Computed properties of RbLiMgS2 (I-4m2)

RbLiMgS2 was derived from CsLiMgS2 (I-4m2; itself a constructed crystal) by replacing Cs by Rb.

How was it computed?
r2SCAN: meta-GGA DFT (VASP), gave the structure
HSE06: hybrid DFT (VASP), at the r2SCAN geometry

Computing times, on virtual CPUs of a shared Intel Xeon server
Method | k-points | One run
r2SCAN (VASP) | 6×6×6 | 66 s on 1 CPU
LAK (VASP) | 6×6×6 | 2.3 min on 1 CPU
TM (VASP) | 6×6×6 | 64 s on 1 CPU
CAM-B3LYP (VASP) | 3×3×3 | 62 s on 1 CPU
HSE06 (VASP) | 3×3×3 | 51 s on 1 CPU
One run is the wall time to compute the 5-atom cell from scratch, at fixed geometry with those k-points, plus any analysis of its bands, orbitals and charges, which differs between methods.

The formation energy's elemental references include the S8 molecule. A mobility here is the drift mobility that phonons alone allow, with no impurities, defects or alloy disorder; a Hall mobility can be 0.6 to 2 times that. It is from the Boltzmann equation at the r2SCAN geometry, with bands fitted to a separate HSE06 run and spin–orbit coupling added. The phonons and couplings are PBEsol's, as the program for them takes no meta-GGA. The phonons are adjusted to match the speeds of sound and zone-centre vibrations of r2SCAN (VASP), and PBEsol's permittivity is lowered by a rule tuned to measured ones. In tests with r2SCAN the mobility was 0.7 to 1.2 times the highest measured one for the purest crystals (Si, Ge, GaAs and InP). Across 33 crystals this ratio was typically 1.3, as it was with PBEsol, and between 0.8 and 5 in four cases out of five. A change of under about 10% can be numerical. A review of the runs doubts the electron mobility at 300 K (mean over directions) from r2SCAN (VASP), as the result may have an error that comes from the set-up or the analysis.

Where are the atoms?
The crystal is tetragonal, I-4m2 (No. 119), with a = 4.128 Å, c = 13.648 Å. Its sites are Li 2d (1/2, 0, 1/4); Mg 2c (0, 1/2, 1/4); S 4e (0, 0, 0.3465); Rb 2a (0, 0, 0).

What does the calculation predict?
Property | Method and value
Band gap (eV) | r2SCAN gives 3.89, HSE06 gives 4.27
Formation energy (eV/atom) | r2SCAN gives −1.593
Volume per atom (Å³) | r2SCAN gives 23.26
Electron mobility at 300 K (mean over directions), in cm²/(V s) | r2SCAN gives 86.6

In r2SCAN the gap is indirect; the valence edge is mainly S p; the conduction edge is mainly S s and Mg s. CAM-B3LYP typically makes a semiconductor's gap 2.5 eV too wide. The hybrid CAM-B3LYP in the program VASP disagrees on the band gap, giving 7.25 eV. LDA in the program GPAW disagrees on the volume per atom, giving 21.61 Å³.

What is known of its stability?
At 0 K, r2SCAN finds no imaginary vibration at the zone centre.